Relaxed surfaces of WPt3 (I4/mmm)

Miller indices refer to the conventional cell with roughly a = 3.9 Å, c = 8.0 Å. A slab's termination, or an adsorbate's site, needn't be the most stable one. Unless it was free, the lattice is the bulk crystal's, which may come from another functional.

A (114) slab (21 Pt and 7 W atoms), relaxed in r2SCAN:
28
Lattice="5.5012 0 0 2.7506 6.8109 0 0 0 26.092" pbc="T T F"
Pt 4.228 2.692 7.55
Pt 2.508 4.581 8.137
W 5.494 4.71 8.444
Pt 1.429 0.116 9.013
Pt 4.148 0.202 8.96
W 2.77 2.427 9.665
Pt 5.678 2.356 9.759
Pt 4.127 4.679 10.645
Pt 6.897 4.715 10.67
W 5.508 0.192 11.407
Pt 2.781 0.151 11.469
Pt 4.127 2.444 12.198
Pt 1.389 2.445 12.257
Pt 2.751 4.735 13.046
W 5.501 4.735 13.046
Pt 1.361 0.214 13.835
Pt 4.125 0.215 13.894
Pt 5.471 2.509 14.623
W 2.744 2.467 14.685
Pt 4.105 4.755 15.422
Pt 6.875 4.791 15.447
Pt 2.574 0.304 16.333
W 5.482 0.232 16.427
Pt 1.322 2.543 17.079
Pt 4.104 2.457 17.132
W 5.509 4.761 17.648
Pt 2.993 4.89 17.955
Pt 6.774 6.778 18.542
